Relaxed surfaces of Zn2SnGeN4 (Pmn21)

Miller indices refer to the conventional cell with roughly a = 6.6 Å, b = 5.8 Å, c = 5.4 Å. A slab's termination, or an adsorbate's site, needn't be the most stable one. Unless it was free, the lattice is the bulk crystal's, which may come from another functional.

A (212) slab (12 Ge, 48 N, 12 Sn and 24 Zn atoms), relaxed in r2SCAN with the first 40 atoms held:
96
Lattice="8.3992 0 0 -3.3884 12.1256 0 0 0 26.9378" pbc="T T F"
N 4.975 1.411 11.382
N -0.757 7.519 11.507
N 0.432 10.347 11.487
Sn 6.705 2.529 11.631
N 6.198 4.524 11.567
Zn -0.438 5.524 11.65
Zn 2.059 11.585 11.643
Ge 0.816 8.52 11.651
N 4.632 8.854 12.027
N -2.613 11.697 12.047
N 1.998 2.658 12.241
N 3.442 5.679 12.172
Zn 3.761 1.942 12.944
Ge 5.016 5.002 12.923
Zn -2.141 8.002 12.937
Sn -0.883 10.996 12.953
N 1.587 8.174 13.32
N 7.642 2.157 13.445
N 0.432 4.984 13.425
N 2.809 11.287 13.504
Zn 7.961 0.162 13.587
Ge 0.816 3.157 13.589
Zn 2.059 6.222 13.581
Sn 3.317 9.292 13.569
N 4.632 3.492 13.964
N 5.786 6.334 13.985
N 3.442 0.316 14.11
N -1.39 9.421 14.179
Zn 6.258 2.64 14.875
Sn -0.883 5.634 14.891
Zn 0.373 8.705 14.882
Ge 1.627 11.765 14.86
N 1.587 2.812 15.258
N 2.809 5.925 15.442
N 4.253 8.919 15.382
N -2.956 11.747 15.362
Zn 2.059 0.859 15.518
Sn 3.317 3.929 15.506
Zn 4.573 6.924 15.525
Ge -2.572 9.92 15.527
Sn 5.634 3.109 7.131
N 8.365 0.003 7.452
N 1.182 3.129 7.704
N 2.604 6.111 7.662
N 3.691 9.01 7.743
Zn 2.745 4.227 7.893
Zn 5.053 10.326 7.927
Sn 1.442 1.17 7.963
Ge 3.837 7.287 8.044
N 5.434 1.427 8.341
N 6.829 4.323 8.319
Sn 2.125 9.817 8.936
Zn 7.081 0.585 8.952
Ge -0.053 3.625 9.007
Zn 1.431 6.491 9.178
N 4.98 6.746 9.418
N 3.811 3.593 9.541
N 2.695 0.731 9.562
N -2.178 9.926 9.58
Ge 4.26 1.762 9.677
Zn 5.475 4.788 9.68
Zn -0.412 10.916 9.747
Sn -1.874 7.95 9.866
N -0.355 2.09 10.094
N 0.758 4.931 10.133
N 1.935 8.068 10.246
N 3.412 11.056 10.191
Zn 1.245 1.245 11.015
Sn 2.505 4.217 11.023
Ge 4.947 10.415 10.974
Zn 3.658 7.347 11.057
N 1.257 10.24 15.944
N 5.807 0.981 15.985
N 0.08 7.046 15.997
N 7.1 4.008 16.133
Sn 7.55 0.259 16.939
Ge 1.644 6.379 16.882
Zn 0.434 3.301 16.999
Zn 2.903 9.353 16.977
N 3.009 0.484 17.138
N -1.75 9.478 17.124
Ge 5.777 4.722 17.169
Zn -1.398 7.585 17.192
N 4.365 3.616 17.276
N 5.505 6.434 17.32
Zn 4.499 1.663 17.448
Sn -0.054 10.608 17.582
N 1.87 7.978 17.726
N 1.43 4.823 17.799
N 0.299 1.579 18.011
N 3.784 10.704 18.029
Ge 1.891 0.837 18.631
Zn 2.719 3.774 18.619
Zn -2.873 10.318 18.599
N 3.21 2.028 19.161
N -1.31 11.201 19.288

A (102) slab (10 Ge, 40 N, 10 Sn and 20 Zn atoms), relaxed in r2SCAN with the first 32 atoms held:
80
Lattice="5.702 0 0 0 14.0287 0 0 0 26.1993" pbc="T T F"
N 4.724 13.209 10.84
Sn 3.757 1.015 10.919
N 0.978 6.388 10.92
Ge 1.87 8.032 10.913
Zn 0.946 2.519 11.54
N 3.645 7.802 11.471
Zn 4.756 9.523 11.536
N 1.859 0.711 11.658
Ge 3.832 4.017 12.146
N 0.978 9.195 12.074
N 4.724 2.374 12.153
Sn 1.945 11.029 12.153
N 2.057 3.788 12.705
Zn 0.946 5.509 12.769
Zn 4.756 12.533 12.773
N 3.843 10.725 12.892
N 4.724 5.181 13.307
Ge 1.87 0.003 13.38
Sn 3.757 7.015 13.386
N 0.978 12.388 13.387
N 3.645 13.802 13.938
Zn 4.756 1.494 14.003
Zn 0.946 8.519 14.007
N 1.859 6.711 14.125
N 0.978 1.166 14.541
Sn 1.945 3 14.62
N 4.724 8.374 14.62
Ge 3.832 10.017 14.613
Zn 4.756 4.505 15.24
N 2.057 9.788 15.172
Zn 0.946 11.509 15.236
N 3.843 2.696 15.359
Sn 2.189 12.688 7.021
N 4.673 8.103 7.271
N 1.893 10.705 7.39
Ge 3.991 6.47 7.625
N 2.272 6.029 7.71
Zn 0.814 7.454 7.892
N 3.969 12.831 7.992
Zn 4.885 0.444 8.123
Sn 3.442 9.482 8.145
N 1.108 0.318 8.273
N 5.291 5.562 8.424
Ge 1.929 1.862 8.678
N 3.744 1.896 8.928
Zn 0.811 10.468 9.032
Zn 4.76 3.717 9.081
N 1.797 8.672 9.178
N 0.993 3.155 9.505
Sn 1.835 5.105 9.506
N 4.636 10.419 9.629
Ge 3.808 12.074 9.662
N 2.036 11.807 10.24
Zn 0.959 13.463 10.323
Zn 4.742 6.405 10.403
N 3.675 4.688 10.465
Ge 1.853 5.977 15.818
N 4.733 11.183 15.775
Sn 3.786 12.999 15.817
N 0.962 4.359 15.854
N 3.617 5.745 16.443
Zn 4.663 7.523 16.511
Zn 1.023 0.545 16.559
N 1.878 12.722 16.609
N 0.918 7.201 16.958
N 4.765 0.382 17.069
Ge 3.807 2.017 17.102
Sn 1.968 9.003 17.132
N 2.071 1.83 17.554
N 3.844 8.729 17.773
Zn 0.948 3.349 17.947
Zn 4.738 10.42 17.994
Ge 2.075 11.758 18.185
N 4.74 3.131 18.264
Sn 3.545 4.732 18.295
N 0.965 10.376 18.315
Zn 1.078 6.251 18.553
Zn 4.361 13.43 18.614
N 3.617 11.827 19.075
N 1.792 4.74 19.276

A (011) slab (6 Ge, 24 N, 6 Sn and 12 Zn atoms), relaxed in r2SCAN with the first 18 atoms held:
48
Lattice="6.4874 0 0 0 7.8085 0 0 0 25.9669" pbc="T T F"
Zn 1.627 5.296 11.036
Zn 4.86 5.296 11.036
N 0 1.91 11.366
N 3.244 1.903 11.649
Zn 1.616 0.692 11.69
Zn 4.871 0.692 11.69
N 3.244 4.891 12.229
N 0 5.175 12.241
Sn 0 3.242 12.954
Ge 3.244 3.183 13
N 1.517 7.52 13.46
N 4.97 7.52 13.46
Ge 0 6.437 13.608
Sn 3.244 6.388 13.664
N 1.726 2.963 14.071
N 4.761 2.963 14.071
Zn 1.627 1.132 14.931
Zn 4.86 1.132 14.931
N 6.47 5.988 7.541
Zn 1.662 1.467 7.613
N 3.228 5.958 7.862
Zn 1.563 5.098 8.026
Zn 4.881 5.069 7.98
N 3.335 1.185 8.336
N 6.439 1.539 8.306
Sn 6.405 7.406 9.009
Ge 3.223 7.295 9.117
N 1.562 3.817 9.553
N 4.998 3.858 9.572
Sn 3.311 2.694 9.741
Ge 0.018 2.764 9.688
N 1.672 7.129 10.192
N 4.735 7.136 10.221
N 0.01 5.572 15.307
Zn 4.85 4.393 15.466
Zn 1.638 4.336 15.618
N 3.236 5.536 15.566
N 3.28 0.747 16.046
N 6.457 1.022 16.106
Ge 3.247 6.885 16.895
Sn 0.102 6.923 16.963
Ge 6.437 2.46 17.178
N 1.48 3.32 17.425
N 4.814 3.155 17.567
Sn 3.009 1.903 17.776
N 4.792 6.674 17.964
N 1.817 6.989 18.024
Zn 4.775 4.867 18.259

A (122) slab (12 Ge, 48 N, 12 Sn and 24 Zn atoms), relaxed in r2SCAN with the first 38 atoms held:
96
Lattice="7.8085 0 0 3.6447 13.547 0 0 0 25.9195" pbc="T T F"
N 2.634 6.241 10.934
Zn 7.116 7.947 10.871
Zn 10.321 11.242 11.177
N 4.845 1.154 11.317
N 5.906 9.517 11.3
Sn 1.421 2.725 11.364
Sn 4.567 6.035 11.617
N 8.097 4.437 11.665
Zn 7.116 11.064 11.807
N 2.917 9.351 11.855
N 5.899 12.706 11.961
Zn 6.676 0.812 12.113
N 4.845 4.061 12.19
Ge 9.18 5.847 12.243
N 8.097 7.344 12.538
Ge 4.625 9.129 12.594
Zn 3.472 0.614 12.737
N 10.442 12.454 12.799
Zn 6.676 3.908 13.042
N 2.261 2.184 13.165
N 4.845 7.368 13.183
Sn 9.229 8.938 13.229
N 8.097 10.65 13.53
Sn 4.567 12.249 13.483
N 7.081 2.017 13.721
Zn 3.472 3.731 13.673
N 2.254 5.372 13.826
Zn 6.676 7.026 13.978
N 4.845 10.274 14.056
Ge 9.18 12.061 14.109
N 4.452 0.01 14.403
Ge 0.981 1.795 14.459
Zn 3.472 6.827 14.602
N 6.798 5.12 14.665
Zn 6.676 10.122 14.908
N 1.201 0.034 15.048
N 2.261 8.397 15.031
Sn 5.584 1.605 15.095
Zn 2.652 8.865 7.349
N 9.646 10.561 7.55
Sn 4.661 3.682 7.678
Sn 8.635 7.055 7.682
N 6.493 8.167 7.765
N 4.045 5.615 7.871
N 6.559 9.33 8.103
Zn 10.476 12.183 8.132
N 5.953 0.307 8.245
N 8.465 5.225 8.429
Zn 2.736 1.805 8.641
Ge 4.951 6.963 8.618
N 3.854 8.421 8.844
Ge 8.557 10.103 8.891
N 6.283 13.519 9.02
Zn 6.874 1.66 9.195
Zn 2.444 5.114 9.206
N 5.882 3.357 9.404
N 8.552 8.396 9.523
Sn 4.945 10.02 9.522
N 3.933 11.786 9.745
Sn 8.243 13.335 9.653
Zn 7.157 4.895 9.818
N 2.939 3.201 9.975
N 5.908 6.523 10.137
Zn 2.484 8.104 10.334
N 8.423 11.342 10.279
Ge 5.046 13.174 10.343
N 0.329 1.144 10.644
Ge 4.675 2.923 10.748
N 4.421 3.298 15.389
Sn 8.704 4.971 15.377
Zn 3.413 10.068 15.487
N 7.124 8.126 15.724
N 9.983 11.636 15.655
Ge 5.495 4.687 15.944
N 1.164 2.985 15.966
Zn 6.643 13.157 15.97
N 4.515 6.252 16.223
Ge 8.86 8.062 16.383
Zn 2.967 2.526 16.593
N 6.965 11.185 16.625
Zn 3.519 12.896 16.565
N 6.551 1.215 16.954
N 9.001 6.278 16.978
Zn 7.355 3.01 17.288
Zn 3 6.131 17.256
Sn 6.183 7.023 17.292
N 3.488 0.922 17.406
N 4.042 10.995 17.353
Sn 8.931 11.084 17.397
N 6.384 4.729 17.549
Ge 5.666 10.33 17.54
N 9.312 9.106 17.834
Ge 5.114 0.445 17.909
N 5.314 8.662 18.248
Zn 3.391 9.16 18.161
N 9.261 12.53 18.733

A (211) slab (10 Ge, 40 N, 10 Sn and 20 Zn atoms), relaxed in r2SCAN with the first 32 atoms held:
80
Lattice="7.8085 0 0 -0.519 10.1385 0 0 0 27.7791" pbc="T T F"
Zn 2.513 2.041 11.694
Ge 0.462 4.559 11.701
Zn 6.157 7.103 11.686
Sn 4.047 9.663 11.671
Zn 7.116 1.53 12.105
Sn 5.065 4.049 12.125
Zn 2.953 6.607 12.113
Ge 0.852 9.161 12.09
N 1.735 7.89 13.147
N 0.288 0.107 13.161
N 5.906 2.603 13.329
N 3.933 5.31 13.321
N 0.682 4.707 13.552
N 2.917 2.158 13.7
N 6.279 7.218 13.708
N 4.326 9.91 13.712
Ge 4.625 1.565 14.193
Zn 2.513 4.109 14.178
Sn 0.403 6.669 14.164
Zn 6.157 9.185 14.187
Sn 1.421 1.055 14.618
Zn 7.116 3.613 14.606
Ge 5.016 6.167 14.582
Zn 2.953 8.675 14.597
N 5.899 4.897 15.64
N 3.933 7.252 15.654
N 0.288 2.316 15.814
N 1.742 9.748 15.822
N 4.845 1.713 16.045
N 2.634 4.224 16.2
N 0.682 6.916 16.205
N 6.562 9.302 16.193
Sn 4.123 9.769 7.153
N 3.917 1.125 8.373
N 5.317 8.643 8.413
N 0.709 0.477 8.656
N 6.278 3.05 8.721
N 2.485 8.216 8.726
N 4.322 5.745 8.762
Zn 2.493 0.043 9.185
Zn 5.905 4.855 9.234
Ge 4.172 7.465 9.206
Sn 0.205 2.256 9.277
Ge 4.993 1.982 9.539
Zn 6.575 9.588 9.519
Sn 1.029 7.202 9.643
Zn 3.155 4.662 9.775
N 5.911 0.755 10.675
N 3.924 3.078 10.676
N 1.699 5.589 10.747
N -0.247 8.297 10.824
N 4.326 7.701 11.104
N 2.635 0.074 11.244
N 0.71 2.786 11.231
N 6.573 5.153 11.195
Zn 6.682 1.134 16.63
Sn 4.551 3.669 16.59
Ge 0.467 8.704 16.659
Zn 2.44 6.143 16.787
Zn 7.203 5.686 17.141
Sn 5.054 8.226 17.098
Zn 3.439 0.621 17.155
Ge 1.322 3.211 17.155
N 0.301 4.314 18.123
N 2.149 1.86 18.258
N 4.015 9.501 18.34
N 5.943 6.763 18.383
N 0.715 8.836 18.494
N 6.701 1.459 18.595
N 4.753 3.963 18.703
Zn 6.657 3.364 18.81
N 2.877 6.427 18.762
Ge 4.476 5.763 18.874
Zn 2.545 8.299 18.9
Sn 0.674 0.604 19.206
Zn 3.62 2.465 19.46
Zn 6.942 8.014 19.493
Ge 5.586 0.338 19.656
N 6.564 9.633 20.435
N 4.277 1.143 20.607

A (211) slab (10 Ge, 40 N, 10 Sn and 20 Zn atoms), relaxed in r2SCAN with the first 32 atoms held:
80
Lattice="7.8085 0 0 -0.519 10.1385 0 0 0 27.7791" pbc="T T F"
Zn 2.513 2.041 11.694
Ge 0.462 4.559 11.701
Zn 6.157 7.103 11.686
Sn 4.047 9.663 11.671
Zn 7.116 1.53 12.105
Sn 5.065 4.049 12.125
Zn 2.953 6.607 12.113
Ge 0.852 9.161 12.09
N 1.735 7.89 13.147
N 0.288 0.107 13.161
N 5.906 2.603 13.329
N 3.933 5.31 13.321
N 0.682 4.707 13.552
N 2.917 2.158 13.7
N 6.279 7.218 13.708
N 4.326 9.91 13.712
Ge 4.625 1.565 14.193
Zn 2.513 4.109 14.178
Sn 0.403 6.669 14.164
Zn 6.157 9.185 14.187
Sn 1.421 1.055 14.618
Zn 7.116 3.613 14.606
Ge 5.016 6.167 14.582
Zn 2.953 8.675 14.597
N 5.899 4.897 15.64
N 3.933 7.252 15.654
N 0.288 2.316 15.814
N 1.742 9.748 15.822
N 4.845 1.713 16.045
N 2.634 4.224 16.2
N 0.682 6.916 16.205
N 6.562 9.302 16.193
Sn 4.216 9.798 7.059
N 3.974 1.061 8.387
N 5.321 8.639 8.39
N 0.715 0.471 8.657
N 6.282 3.047 8.725
N 2.468 8.203 8.729
N 4.33 5.753 8.772
Zn 2.51 0.027 9.152
Zn 5.912 4.856 9.235
Ge 4.166 7.482 9.196
Sn 0.208 2.248 9.284
Ge 5 1.978 9.547
Zn 6.568 9.576 9.52
Sn 1.024 7.196 9.651
Zn 3.159 4.67 9.779
N 5.917 0.755 10.681
N 3.925 3.08 10.673
N 1.7 5.585 10.752
N -0.249 8.295 10.83
N 4.325 7.703 11.101
N 2.633 0.075 11.236
N 0.71 2.786 11.235
N 6.573 5.153 11.196
Zn 6.682 1.134 16.63
Sn 4.551 3.669 16.59
Ge 0.467 8.704 16.659
Zn 2.44 6.144 16.785
Zn 7.202 5.686 17.139
Sn 5.054 8.227 17.097
Zn 3.439 0.621 17.154
Ge 1.323 3.21 17.153
N 0.297 4.311 18.12
N 2.148 1.861 18.257
N 4.016 9.502 18.339
N 5.942 6.762 18.382
N 0.716 8.837 18.494
N 6.701 1.459 18.596
N 4.752 3.963 18.704
Zn 6.655 3.364 18.815
N 2.875 6.427 18.762
Ge 4.474 5.763 18.873
Zn 2.546 8.3 18.9
Sn 0.674 0.604 19.205
Zn 3.617 2.466 19.461
Zn 6.942 8.015 19.491
Ge 5.584 0.34 19.657
N 6.562 9.633 20.434
N 4.276 1.145 20.608
